Relaxed point defects in Ge3Li6CdTe2S4Se4 (Pc)

Each is one defect in a periodic cell, named by the atoms that it adds and removes. Nearby atoms may have rearranged, and its site needn't be the most stable one. Unless it was free, the lattice is the bulk crystal's, which may come from another functional.

Ge in place of one Te atom (Cd4Ge13Li24S16Se16Te7, charge -1, atomic moments summing to 0.4 μB), loosely relaxed in r2SCAN:
80
Lattice="3.9624 7.0419 -9.8211 3.9624 -7.0419 -9.8211 -13.9395 0 0.0647" pbc="T T T"
Li 4.302 0.989 -17.396
Ge -4.864 1.134 -17.302
Li -4.522 -1.577 -16.564
Se 0.53 -1.134 -16.505
S -6.787 -2.289 -16.279
Li 0.804 1.257 -15.563
Se -1.548 2.116 -15.607
S 5.552 0.99 -15.329
Li -6.425 2.472 -15.314
Ge -7.915 -1.108 -14.815
Cd -0.983 -2.449 -14.735
Te 3.789 -2.392 -14.404
Se -3.307 -1.153 -14.39
Li -2.957 1.32 -13.69
Li 4.106 1.914 -13.565
S -4.98 -4.467 -13.35
S 1.792 1.206 -13.333
S -4.991 2.561 -13.332
Ge -4.528 -2.393 -12.799
Ge -4.535 4.639 -12.799
Se 0.264 -2.494 -12.388
Te -6.804 -1.136 -12.435
Li 2.296 -0.96 -12.443
Se 0.254 4.556 -12.405
Ge 0.637 -4.759 -11.815
Ge 0.601 2.295 -11.844
Li -6.449 -5.382 -11.659
Li -6.444 1.607 -11.663
Se -1.453 1.143 -11.583
S -8.742 -4.784 -11.424
S -8.738 2.258 -11.365
Se -3.527 -2.118 -10.667
Li -1.144 -1.244 -10.656
Se -3.53 4.91 -10.665
Li -1.156 5.822 -10.66
Li -8.429 -2.607 -10.399
S 3.594 -1.005 -10.42
Li -8.446 4.488 -10.403
S 3.647 6.051 -10.446
Ge -9.89 1.096 -9.903
Ge -9.712 -5.949 -9.787
Cd -3.013 -4.584 -9.81
Cd -2.975 2.466 -9.833
Se -5.302 -5.874 -9.481
Te 1.869 -4.693 -9.513
Se -5.297 1.17 -9.453
Te 1.815 2.391 -9.498
Li -4.986 5.784 -8.76
Li 2.126 -1.968 -8.663
Li -5.003 -1.333 -8.735
Li 2.18 5.196 -8.692
S -7 -2.591 -8.441
S -0.183 -1.207 -8.422
S -7.004 4.496 -8.417
S -0.179 5.841 -8.427
Ge -6.71 -4.736 -7.889
Ge -6.536 2.42 -7.877
Se -1.725 -4.544 -7.471
Li 0.321 0.958 -7.546
Te -8.792 1.132 -7.513
Se -1.722 2.5 -7.482
Ge -1.383 -2.283 -6.931
Ge -1.374 4.767 -6.931
Li -8.427 -1.651 -6.778
Se -3.439 -1.137 -6.679
S -10.72 -2.328 -6.451
Li -3.15 1.245 -5.757
Se -5.521 2.148 -5.752
S 1.636 0.973 -5.54
Li -10.409 2.549 -5.481
Cd -4.961 -2.517 -4.953
Ge -11.852 -1.129 -5.003
Te -0.175 -2.359 -4.581
Se -7.265 -1.169 -4.568
Li -6.932 1.285 -3.809
Li 0.152 1.849 -3.75
S -2.19 1.205 -3.539
Te -10.756 -1.124 -2.615
Li -1.653 -0.928 -2.591
Se -5.407 1.167 -1.743

Ge in place of one Li atom (Cd4Ge13Li23S16Se16Te8, charge +3), loosely relaxed in r2SCAN:
80
Lattice="3.9624 7.0419 -9.8211 3.9624 -7.0419 -9.8211 -13.9395 0 0.0647" pbc="T T T"
Li 4.259 0.984 -17.35
Te -4.903 1.097 -17.34
Li -4.508 -1.567 -16.639
Se 0.553 -1.15 -16.585
S -6.745 -2.261 -16.26
Li 0.9 1.138 -15.564
Se -1.547 2.119 -15.477
Li -6.466 2.492 -15.408
S 5.574 1.006 -15.327
Ge 6.002 -1.103 -14.902
Cd -0.781 -2.515 -14.796
Te 3.791 -2.406 -14.417
Se -3.272 -1.022 -14.329
Ge -2.846 1.259 -13.67
Li 4.106 1.904 -13.587
S 1.776 1.153 -13.351
S -4.766 2.445 -13.381
S -4.967 -4.336 -13.345
Ge -4.386 4.688 -12.803
Ge -4.647 -2.306 -12.63
Se 0.245 -2.478 -12.393
Te -6.894 -1.074 -12.396
Li 2.32 -1.007 -12.433
Se 0.276 4.58 -12.395
Ge 0.692 2.347 -11.904
Ge 0.591 -4.756 -11.849
Li -6.416 -5.509 -11.691
Se -1.553 1.216 -11.64
Li -6.515 1.609 -11.644
S -8.704 -4.826 -11.369
S -8.8 2.278 -11.365
Li -1.164 -1.317 -10.662
Se -3.447 4.93 -10.676
Se -3.556 -2.06 -10.584
Li -1.077 5.859 -10.614
S 3.594 6.012 -10.455
Li -8.463 -2.607 -10.39
S 3.604 -1.035 -10.425
Li -8.48 4.441 -10.336
Ge 4.009 -5.966 -10.032
Ge 4.021 1.068 -9.99
Cd -2.944 -4.54 -9.825
Cd -3.141 2.528 -9.66
Te 1.804 -4.668 -9.518
Se -5.375 1.166 -9.456
Te 1.736 2.312 -9.52
Se -5.275 -5.875 -9.4
Li -4.992 5.724 -8.782
Li 2.126 -1.911 -8.674
Li -5.023 -1.279 -8.689
Li 2.152 5.128 -8.658
S -7.011 -2.589 -8.381
S -0.203 -1.214 -8.45
S -6.997 4.508 -8.418
S -0.139 5.843 -8.415
Ge -6.67 -4.684 -7.962
Ge -6.598 2.428 -7.868
Se -1.781 -4.542 -7.455
Li 0.308 0.898 -7.461
Te -8.857 1.172 -7.521
Se -1.709 2.476 -7.48
Ge -1.332 4.748 -6.951
Ge -1.381 -2.284 -6.94
Li -8.504 -1.569 -6.794
Se -3.433 -1.112 -6.71
S -10.723 -2.342 -6.484
Li -3.177 1.259 -5.744
Se -5.572 2.172 -5.747
S 1.676 0.942 -5.481
Li -10.432 2.583 -5.471
Ge -11.857 -1.176 -5.025
Cd -4.876 -2.315 -4.904
Te -0.18 -2.384 -4.602
Se -7.24 -1.137 -4.619
Li -6.945 1.363 -3.788
Li 0.163 1.853 -3.748
S -2.194 1.222 -3.535
Li -1.628 -0.926 -2.664
Te -10.723 -1.384 -2.636
Se -5.434 1.156 -1.753

Ge in place of one Li atom (Cd4Ge13Li23S16Se16Te8, charge +1), loosely relaxed in r2SCAN:
80
Lattice="3.9624 7.0419 -9.8211 3.9624 -7.0419 -9.8211 -13.9395 0 0.0647" pbc="T T T"
Te -4.806 1.115 -17.312
Li 4.181 0.893 -17.236
Li -4.441 -1.652 -16.54
Se 0.554 -1.168 -16.476
S -6.741 -2.276 -16.275
Li 0.809 1.203 -15.554
Se -1.547 2.097 -15.555
S 5.578 0.979 -15.319
Li -6.462 2.504 -15.349
Ge -7.883 -1.124 -14.805
Cd -0.949 -2.47 -14.704
Te 3.818 -2.406 -14.428
Se -3.255 -1.164 -14.37
Li -3.002 1.289 -13.634
Li 4.151 1.862 -13.531
S 1.809 1.222 -13.357
S -5.016 2.579 -13.388
S -4.992 -4.47 -13.343
Ge -4.51 -2.397 -12.807
Ge -4.554 4.643 -12.821
Li 2.356 -0.944 -12.535
Te -6.745 -1.12 -12.444
Se 0.253 4.529 -12.369
Se 0.285 -2.454 -12.307
Ge 0.569 -4.733 -11.834
Ge 0.609 2.263 -11.847
Li -6.455 -5.405 -11.676
Li -6.441 1.661 -11.677
Se -1.451 1.132 -11.583
S -8.769 -4.762 -11.352
S -8.696 2.437 -11.39
Se -3.548 -2.127 -10.652
S 3.964 -0.919 -10.722
Se -3.557 4.923 -10.695
Li -1.205 -1.225 -10.628
Li -1.163 5.786 -10.648
Li -8.21 -2.591 -10.45
S 3.564 6.069 -10.4
Li -8.401 4.587 -10.349
Ge -9.758 1.159 -9.976
Ge -9.842 -5.943 -9.861
Cd -2.976 2.483 -9.857
Cd -3.016 -4.57 -9.842
Se -5.307 -5.897 -9.471
Se -5.279 1.173 -9.472
Te 1.849 2.256 -9.521
Te 1.756 -4.767 -9.429
Ge 2.04 -1.903 -8.862
Li -4.98 -1.282 -8.725
Li -4.941 5.745 -8.714
Li 2.125 5.078 -8.642
S -6.965 -2.587 -8.403
S -6.95 4.488 -8.401
S -0.18 5.819 -8.43
S -0.315 -1.228 -8.307
Ge -6.504 -4.658 -7.86
Ge -6.486 2.413 -7.872
Se -1.784 -4.575 -7.473
Li 0.286 0.983 -7.53
Te -8.762 1.138 -7.548
Se -1.737 2.477 -7.504
Ge -1.359 4.729 -6.938
Ge -1.52 -2.349 -6.808
Li -8.452 -1.615 -6.798
S -10.825 -2.268 -6.561
Se -3.52 -1.142 -6.604
Li -3.133 1.252 -5.733
Se -5.498 2.134 -5.735
S 1.584 1.017 -5.535
Li -10.392 2.554 -5.497
Ge 1.987 -1.081 -5.078
Cd -5.018 -2.505 -4.863
Se -7.305 -1.156 -4.588
Te -0.199 -2.396 -4.544
Li -6.952 1.295 -3.827
Li 0.139 1.907 -3.735
S -2.182 1.236 -3.485
Te -10.779 -1.113 -2.672
Li -1.7 -0.938 -2.598
Se -5.422 1.145 -1.742

Ge in place of one Li atom (Cd4Ge13Li23S16Se16Te8, charge +2, atomic moments summing to 0.7 μB), relaxed in r2SCAN:
80
Lattice="3.9624 7.0419 -9.8211 3.9624 -7.0419 -9.8211 -13.9395 0 0.0647" pbc="T T T"
Li 4.266 0.974 -17.355
Te -4.862 1.117 -17.345
Li -4.521 -1.598 -16.659
Se 0.54 -1.146 -16.539
S -6.767 -2.274 -16.272
Li 0.888 1.175 -15.556
Se -1.516 2.171 -15.566
Li -6.474 2.515 -15.395
S 5.572 1 -15.332
Cd -0.836 -2.535 -14.775
Ge -7.924 -1.105 -14.829
Te 3.795 -2.385 -14.405
Se -3.299 -1.243 -14.408
Ge -2.9 1.227 -13.666
Li 4.101 1.893 -13.581
S -4.91 2.557 -13.364
S -5.016 -4.455 -13.331
S 1.773 1.172 -13.328
Ge -4.47 4.715 -12.794
Ge -4.618 -2.405 -12.708
Se 0.261 -2.489 -12.39
Te -6.839 -1.099 -12.422
Li 2.314 -0.987 -12.428
Se 0.269 4.573 -12.38
Ge 0.601 -4.759 -11.839
Ge 0.678 2.336 -11.849
Li -6.457 -5.498 -11.67
Li -6.491 1.618 -11.655
Se -1.468 1.197 -11.517
S -8.731 -4.801 -11.374
S -8.776 2.27 -11.372
Li -1.158 -1.31 -10.658
Se -3.487 4.947 -10.671
Se -3.552 -2.097 -10.638
Li -1.107 5.845 -10.624
Li -8.453 -2.578 -10.419
S 3.602 -1.015 -10.418
Li -8.462 4.453 -10.364
S 3.6 6.028 -10.436
Ge 4.022 -5.95 -10.008
Ge -9.894 1.084 -9.909
Cd -2.95 -4.553 -9.827
Cd -3.084 2.535 -9.698
Te 1.807 -4.669 -9.503
Se -5.336 1.17 -9.469
Te 1.789 2.353 -9.487
Se -5.28 -5.871 -9.439
Li -4.984 5.744 -8.759
Li 2.135 -1.907 -8.664
Li -5.003 -1.284 -8.721
Li 2.141 5.145 -8.657
S -7.011 -2.566 -8.428
S -0.194 -1.22 -8.443
S -6.985 4.491 -8.432
S -0.163 5.84 -8.412
Ge -6.612 -4.65 -7.951
Ge -6.565 2.414 -7.877
Se -1.759 -4.546 -7.464
Li 0.304 0.919 -7.506
Te -8.824 1.154 -7.51
Se -1.717 2.489 -7.462
Ge -1.379 -2.285 -6.936
Ge -1.351 4.756 -6.93
Li -8.473 -1.588 -6.784
Se -3.431 -1.118 -6.705
S -10.722 -2.31 -6.469
Se -5.545 2.129 -5.755
Li -3.155 1.248 -5.737
S 1.638 0.965 -5.51
Li -10.435 2.565 -5.479
Ge -11.866 -1.142 -5.017
Cd -4.897 -2.336 -4.898
Te -0.176 -2.382 -4.593
Se -7.255 -1.133 -4.599
Li -6.949 1.337 -3.801
Li 0.155 1.869 -3.756
S -2.184 1.211 -3.521
Te -10.769 -1.248 -2.616
Li -1.639 -0.939 -2.642
Se -5.424 1.153 -1.758

Ge in place of one Cd atom (Cd3Ge13Li24S16Se16Te8, charge +2), loosely relaxed in r2SCAN:
80
Lattice="3.9624 7.0419 -9.8211 3.9624 -7.0419 -9.8211 -13.9395 0 0.0647" pbc="T T T"
Li 4.281 0.929 -17.39
Te -4.808 1.142 -17.332
Li -4.473 -1.662 -16.607
Se 0.486 -1.172 -16.522
S -6.769 -2.283 -16.305
Li 0.823 1.163 -15.59
Se -1.517 2.334 -15.499
S 5.583 0.993 -15.384
Li -6.477 2.558 -15.353
Ge -7.906 -1.105 -14.85
Cd -0.999 -2.497 -14.745
Te 3.788 -2.369 -14.429
Se -3.309 -1.176 -14.421
Li -2.992 1.215 -13.604
Li 4.131 1.832 -13.597
S 1.777 1.152 -13.389
S -4.992 2.51 -13.392
S -4.988 -4.473 -13.329
Ge -4.548 -2.386 -12.811
Ge -4.493 4.535 -12.796
Se 0.118 4.478 -12.624
Te -6.818 -1.131 -12.461
Li 2.292 -1.002 -12.467
Se 0.24 -2.501 -12.394
Ge 0.553 2.161 -11.905
Ge 0.611 -4.753 -11.843
Li -6.459 1.593 -11.68
Li -6.403 -5.337 -11.598
Se -1.491 1.075 -11.561
S -8.724 -4.783 -11.377
S -8.751 2.266 -11.403
Se -3.56 -2.09 -10.669
Se -3.505 4.876 -10.694
Li -1.183 5.845 -10.678
Li -1.172 -1.316 -10.647
Li -8.516 -2.527 -10.464
S 3.513 -0.965 -10.408
Li -8.43 4.493 -10.44
S 3.59 6.056 -10.439
Ge 4.02 1.132 -10.005
Ge -9.886 -5.926 -9.921
Cd -2.954 -4.512 -9.855
Cd -2.977 2.438 -9.782
Te 1.766 2.465 -9.597
Te 1.812 -4.652 -9.503
Se -5.298 1.154 -9.476
Se -5.257 -5.841 -9.38
Li -5.02 -1.277 -8.761
Li -4.981 5.719 -8.77
Li 1.996 -1.845 -8.662
Li 2.13 5.221 -8.644
S -7.027 -2.514 -8.481
S -6.989 4.481 -8.48
S -0.226 5.814 -8.464
S -0.429 -1.154 -8.318
Ge -6.577 -4.565 -7.928
Ge -6.551 2.411 -7.919
Se -1.751 -4.588 -7.464
Li 0.299 1.016 -7.542
Te -8.836 1.181 -7.54
Se -1.752 2.479 -7.45
Li -8.493 -1.567 -6.854
Ge -1.399 4.754 -6.937
Ge -1.394 -2.387 -6.799
S -10.763 -2.271 -6.511
Se -3.637 -1.305 -6.454
Se -5.556 2.119 -5.787
Li -3.196 1.279 -5.708
S 1.602 1.009 -5.539
Li -10.424 2.571 -5.466
Ge -11.854 -1.08 -5.04
Ge -4.998 -2.53 -4.903
Se -7.055 -1.303 -4.636
Te -0.139 -2.396 -4.513
Li -6.909 1.362 -3.817
Li 0.148 1.909 -3.759
S -2.181 1.208 -3.529
Te -10.617 -1.07 -2.715
Li -1.675 -0.922 -2.643
Se -5.419 1.156 -1.756

Ge in place of one Cd atom (Cd3Ge13Li24S16Se16Te8, charge +1, atomic moments summing to 0.7 μB), loosely relaxed in r2SCAN:
80
Lattice="3.9624 7.0419 -9.8211 3.9624 -7.0419 -9.8211 -13.9395 0 0.0647" pbc="T T T"
Li 4.273 0.931 -17.392
Te -4.823 1.134 -17.332
Li -4.477 -1.646 -16.599
Se 0.502 -1.149 -16.511
S -6.772 -2.279 -16.298
Li 0.827 1.215 -15.578
Se -1.533 2.282 -15.517
S 5.57 0.991 -15.372
Li -6.476 2.553 -15.329
Cd -1 -2.49 -14.755
Ge -7.912 -1.106 -14.841
Te 3.788 -2.375 -14.432
Se -3.311 -1.166 -14.408
Li -3.007 1.266 -13.62
Li 4.11 1.862 -13.598
S 1.78 1.153 -13.362
S -5.026 2.541 -13.358
S -5 -4.474 -13.344
Ge -4.549 -2.393 -12.813
Ge -4.589 4.595 -12.765
Se 0.155 4.478 -12.56
Te -6.82 -1.137 -12.454
Li 2.295 -1 -12.456
Se 0.242 -2.506 -12.404
Ge 0.563 2.203 -11.885
Ge 0.601 -4.761 -11.846
Li -6.478 1.597 -11.68
Li -6.433 -5.385 -11.636
Se -1.488 1.096 -11.573
S -8.741 -4.771 -11.372
S -8.763 2.271 -11.4
Se -3.547 -2.113 -10.68
Li -1.161 -1.285 -10.662
Se -3.541 4.893 -10.673
Li -1.18 5.804 -10.697
Li -8.453 -2.541 -10.425
S 3.574 -0.99 -10.426
Li -8.451 4.484 -10.422
S 3.578 6.051 -10.439
Ge 4.028 1.116 -10.003
Ge -9.894 -5.931 -9.917
Cd -2.964 -4.546 -9.847
Cd -2.988 2.45 -9.812
Te 1.78 2.416 -9.558
Te 1.809 -4.659 -9.501
Se -5.308 1.155 -9.484
Se -5.28 -5.854 -9.417
Li -4.99 -1.284 -8.765
Li 2.108 -1.879 -8.662
Li 2.123 5.176 -8.657
Li -4.983 5.735 -8.75
S -6.991 4.474 -8.463
S -0.219 5.812 -8.466
S -7 -2.532 -8.429
S -0.231 -1.191 -8.415
Ge -6.553 -4.6 -7.892
Ge -6.545 2.401 -7.909
Se -1.729 -4.565 -7.485
Li 0.307 0.984 -7.545
Te -8.829 1.162 -7.543
Se -1.75 2.482 -7.471
Ge -1.344 -2.328 -6.912
Ge -1.398 4.752 -6.946
Li -8.485 -1.579 -6.801
Se -3.459 -1.198 -6.641
S -10.749 -2.271 -6.461
Se -5.544 2.113 -5.778
Li -3.168 1.257 -5.732
S 1.605 1.004 -5.525
Li -10.426 2.564 -5.483
Ge -5.018 -2.424 -4.959
Ge -11.872 -1.09 -5.001
Te -0.162 -2.384 -4.573
Se -7.278 -1.215 -4.56
Li -6.943 1.316 -3.826
Li 0.142 1.901 -3.754
S -2.183 1.196 -3.523
Te -10.766 -1.105 -2.618
Li -1.699 -0.958 -2.643
Se -5.423 1.141 -1.766

Cd in place of one Li atom (Cd9Ge24Li47S32Se32Te16, charge +1), relaxed in r2SCAN:
160
Lattice="-13.9395 7.0419 0.0647 9.9771 7.0419 9.7565 3.9624 14.0838 -9.8211" pbc="T T T"
Li -4.968 19.84 -8.742
S -6.975 18.565 -8.428
Ge -6.52 16.49 -7.886
Te 5.16 15.213 -7.594
Li 0.317 15.053 -7.52
Se -1.733 16.58 -7.475
Ge -1.386 18.844 -6.932
Li -8.443 19.507 -6.77
Se -3.449 12.942 -6.661
Se -3.441 19.991 -6.677
S 3.198 11.805 -6.534
Li -3.15 15.33 -5.751
Se -5.525 16.209 -5.753
Li -3.141 22.371 -5.751
Se -5.521 23.249 -5.761
Li 3.541 16.637 -5.646
S 1.641 15.09 -5.489
Li -10.392 16.629 -5.497
Ge 2.038 12.967 -5.091
Ge 2.067 20.018 -5.074
Cd -4.958 11.631 -4.887
Cd -4.95 18.655 -4.936
Te -0.19 11.706 -4.564
Se -7.281 12.919 -4.567
Te -0.184 18.763 -4.584
Se -7.28 19.961 -4.566
Li 7.037 15.351 -3.896
Li 0.159 8.915 -3.752
Li -6.946 15.361 -3.825
Li 0.107 16.004 -3.803
Li 0.153 23.032 -3.762
S 5.002 16.653 -3.644
S -2.17 8.247 -3.514
S -2.187 15.291 -3.516
S -8.956 16.641 -3.511
S -2.172 22.338 -3.523
Ge -8.502 11.675 -2.976
Ge 5.484 11.66 -3.036
Ge 5.433 18.76 -3.026
Te 3.126 12.809 -2.667
Te 3.152 19.968 -2.665
Li -1.669 6.08 -2.621
Te -10.768 12.935 -2.605
Li -1.684 13.134 -2.62
Se -3.712 18.634 -2.579
Se 10.221 18.631 -2.623
Li -1.672 20.178 -2.621
Se -3.699 11.586 -2.55
Ge -3.355 9.318 -2.01
Ge -3.372 16.374 -2.02
Ge -3.352 23.41 -2.019
Li 3.514 8.64 -1.909
Li -10.419 8.657 -1.852
Cd 3.512 15.562 -1.92
Li 3.518 22.755 -1.908
Se -5.415 8.182 -1.758
Se -5.421 15.225 -1.759
Se 8.534 15.207 -1.835
S -12.712 9.315 -1.562
S 1.225 9.305 -1.615
S 1.155 16.421 -1.617
S 1.224 23.401 -1.621
Se -7.493 11.96 -0.853
Se 6.454 11.956 -0.907
Se 6.422 18.991 -0.895
Li 8.815 19.901 -0.89
Li -5.122 5.799 -0.834
Li -5.121 12.841 -0.831
Li -5.103 19.876 -0.827
Li 1.559 4.477 -0.646
S -0.351 6.03 -0.614
Li 1.503 11.467 -0.565
S -0.346 13.088 -0.622
Li 1.54 18.63 -0.62
S -0.367 20.135 -0.607
Li 1.563 25.611 -0.648
S -0.349 27.163 -0.615
Ge 0.093 1.101 -0.166
Ge 0.09 22.238 -0.151
Ge 0.093 8.131 -0.148
Ge 0.062 15.179 -0.115
Cd 7.106 16.577 -0.077
Cd 7.002 23.6 -0.076
Cd -6.936 9.514 -0.01
Cd -6.938 16.54 0.007
Te -2.154 2.362 0.327
Se -9.256 8.21 0.348
Se 4.685 8.2 0.28
Te -2.146 9.404 0.332
Te -2.165 16.464 0.326
Se 4.684 22.293 0.284
Te -2.157 23.495 0.33
Se 4.761 15.247 0.381
Li 5.021 12.72 1.04
Li 5.004 19.856 1.039
Li -1.837 5.137 1.139
Li -8.923 12.787 1.08
Li 12.105 19.227 1.071
Li -1.84 12.177 1.152
Li -1.831 19.246 1.165
S 2.999 4.485 1.326
S 2.997 11.509 1.34
S 2.994 18.567 1.322
S 9.779 19.924 1.349
S -4.156 5.837 1.397
S -4.157 12.879 1.393
S -4.157 19.92 1.401
Ge 3.457 9.429 1.874
Ge -10.484 9.452 1.929
Ge 3.436 16.512 1.92
Te 1.186 8.181 2.247
Li 10.3 15.035 2.234
Te 1.199 15.204 2.249
Te 1.194 22.264 2.24
Li -3.655 8.002 2.293
Se -5.693 9.541 2.345
Li -3.655 15.031 2.302
Se 8.255 16.579 2.311
Se -5.683 16.578 2.352
Ge 8.599 11.8 2.838
Ge 8.589 18.849 2.846
Ge -5.341 11.802 2.895
Li 1.535 5.431 2.983
Li 1.544 12.429 3.022
Li 1.528 19.517 3.001
Se -7.4 12.946 3.147
Se 6.532 12.928 3.091
S -0.756 4.773 3.28
S -0.757 11.814 3.284
S -0.755 18.845 3.289
Li 6.84 8.28 4.015
Se 4.46 9.159 4.002
Li 6.834 15.302 4.025
Se 4.459 16.216 4.024
S 11.616 15.082 4.236
S -2.331 8.04 4.301
Li -0.425 9.607 4.266
S -2.329 15.085 4.296
Li -0.434 16.647 4.285
Cd 5.042 4.565 4.83
Ge -1.887 12.981 4.757
Ge -1.883 20.017 4.756
Cd 5.015 11.603 4.851
Se 2.702 5.865 5.188
Te -4.13 11.717 5.235
Te 9.811 11.715 5.175
Se 2.703 12.914 5.199
Li 3.027 8.336 5.933
Li 3.024 15.358 5.951
Li -3.81 15.979 6.059
S 7.803 8.249 6.242
S 1.016 9.603 6.238
S 1.023 16.641 6.236
Ge 1.47 11.678 6.784
Te -0.792 12.942 7.149
Se 6.269 11.586 7.195
Li -5.632 13.127 7.198
Ge 6.615 9.322 7.74
Se 4.553 8.185 7.995
Se 2.477 11.961 8.909

One interstitial Li atom (Cd8Ge24Li49S32Se32Te16, charge +1), relaxed in r2SCAN:
161
Lattice="-13.9395 7.0419 0.0647 9.9771 7.0419 9.7565 3.9624 14.0838 -9.8211" pbc="T T T"
Li -5.097 19.763 -8.743
S -7.055 18.527 -8.42
Ge -6.549 16.459 -7.886
Te 5.184 15.218 -7.593
Li 0.338 15.033 -7.534
Se -1.709 16.575 -7.477
Ge -1.401 18.822 -6.895
Se -3.44 12.949 -6.67
Li -8.475 19.5 -6.745
Se -3.468 19.975 -6.672
S 3.185 11.809 -6.525
Se -5.51 16.209 -5.769
Li -3.132 15.317 -5.737
Li -3.14 22.387 -5.714
Se -5.507 23.254 -5.734
Li 3.538 16.658 -5.573
S 1.635 15.093 -5.523
Li -10.417 16.643 -5.485
Ge 2.058 12.985 -5.061
Ge 2.084 20.034 -5.072
Cd -4.956 11.617 -4.927
Cd -5.044 18.641 -4.866
Te -0.185 11.72 -4.576
Se -7.271 12.94 -4.596
Te -0.165 18.771 -4.583
Se -7.316 19.987 -4.562
Li 6.982 15.385 -3.876
Li 0.13 8.94 -3.756
Li -6.948 15.385 -3.831
Li 0.158 15.973 -3.754
Li 0.153 23.013 -3.75
S 4.972 16.656 -3.597
S -2.214 8.241 -3.49
S -2.17 15.296 -3.514
S -8.96 16.655 -3.524
S -2.173 22.339 -3.512
Ge -8.518 11.734 -3.009
Ge 5.411 11.689 -3.031
Ge 5.435 18.727 -3.046
Te 3.15 12.954 -2.667
Te 3.175 19.994 -2.683
Li -1.625 6.088 -2.631
Te -10.786 12.962 -2.62
Li -1.686 13.127 -2.611
Se -3.702 18.649 -2.582
Se 10.233 18.632 -2.625
Li -1.671 20.183 -2.615
Se -3.741 11.57 -2.55
Ge -3.37 9.319 -1.97
Ge -3.353 16.384 -2.022
Ge -3.364 23.411 -2.011
Li 3.515 8.672 -1.922
Li 3.52 15.713 -1.913
Li 3.512 22.75 -1.91
Li -10.382 8.667 -1.826
Se 8.517 15.23 -1.826
Se -5.416 15.254 -1.77
Se -5.452 8.178 -1.65
S -12.686 9.309 -1.556
S 1.221 9.325 -1.621
S 1.226 16.371 -1.621
S 1.221 23.392 -1.621
Li -5.043 5.665 -1.016
Se 6.441 11.974 -0.917
Se -7.515 12.131 -0.886
Se 6.447 19.004 -0.923
Li 8.821 19.885 -0.898
Li -5.094 12.897 -0.833
Li -5.117 19.894 -0.836
Li 1.519 25.594 -0.651
Li 1.563 4.479 -0.649
S -0.346 6.043 -0.608
Li 1.555 11.536 -0.635
S -0.355 13.095 -0.609
Li 1.559 18.572 -0.638
S -0.357 20.12 -0.615
S -0.358 27.174 -0.606
Ge 0.113 1.106 -0.155
Ge 0.1 8.149 -0.152
Ge 0.093 15.2 -0.156
Ge 0.086 22.225 -0.153
Cd -6.947 9.762 -0.065
Cd 7.002 16.559 -0.068
Cd 7.001 23.566 -0.065
Cd -6.939 16.569 -0.01
Te -2.139 2.378 0.319
Se 4.679 8.227 0.279
Te -2.132 9.431 0.349
Se 4.684 15.256 0.284
Te -2.156 16.463 0.327
Se 4.678 22.287 0.281
Te -2.155 23.493 0.328
Se -9.143 8.212 0.37
Li -6.485 7.047 0.988
Li 5.01 12.804 1.013
Li 5.021 19.83 1.017
Li -1.879 5.191 1.111
Li -8.949 12.831 1.098
Li 12.1 19.229 1.09
Li -1.809 12.212 1.17
Li -1.828 19.228 1.155
S 3.024 4.451 1.316
S 2.997 11.535 1.34
S 3.01 18.567 1.324
S 9.778 19.925 1.332
S -4.29 5.907 1.363
S -4.149 12.879 1.405
S -4.152 19.919 1.392
Ge 3.453 9.457 1.87
Ge 3.456 16.491 1.873
Ge -10.447 9.429 1.952
Te 1.195 8.177 2.238
Li 10.28 15.044 2.22
Te 1.186 15.237 2.242
Te 1.166 22.245 2.245
Li -3.608 8.056 2.308
Se -5.704 9.546 2.322
Li -3.65 15.056 2.295
Se -5.697 16.583 2.344
Se 8.246 16.587 2.285
Ge 8.596 11.805 2.825
Ge 8.595 18.849 2.834
Ge -5.34 11.818 2.907
Li 1.532 5.405 2.973
Li 1.554 12.492 3.017
Li 1.534 19.499 2.978
Se 6.545 12.962 3.069
S -0.787 4.785 3.249
Se -7.405 12.938 3.152
S -0.734 11.816 3.308
S -0.754 18.851 3.293
Li 6.842 8.285 4.011
Se 4.46 9.159 3.996
Li 6.836 15.334 4.015
Se 4.46 16.21 4.006
S 11.589 15.089 4.229
S -2.317 8.061 4.309
Li -0.392 9.612 4.292
S -2.326 15.088 4.306
Li -0.408 16.649 4.286
Ge -1.895 20.028 4.747
Cd 5.023 11.613 4.786
Ge -1.882 12.985 4.76
Cd 5.012 4.587 4.857
Se 2.689 5.882 5.177
Te -4.125 11.699 5.246
Te 9.808 11.717 5.163
Se 2.73 12.948 5.226
Li 3.032 8.334 5.929
Li 3.057 15.398 5.966
Li -3.805 15.985 6.066
S 7.817 8.211 6.237
S 1.045 9.639 6.284
S 1.048 16.677 6.267
Ge 1.478 11.726 6.804
Se 6.355 11.542 7.097
Te -0.806 12.967 7.176
Li -5.625 13.104 7.207
Ge 6.636 9.292 7.73
Se 4.559 8.186 7.992
Se 2.504 11.973 8.965
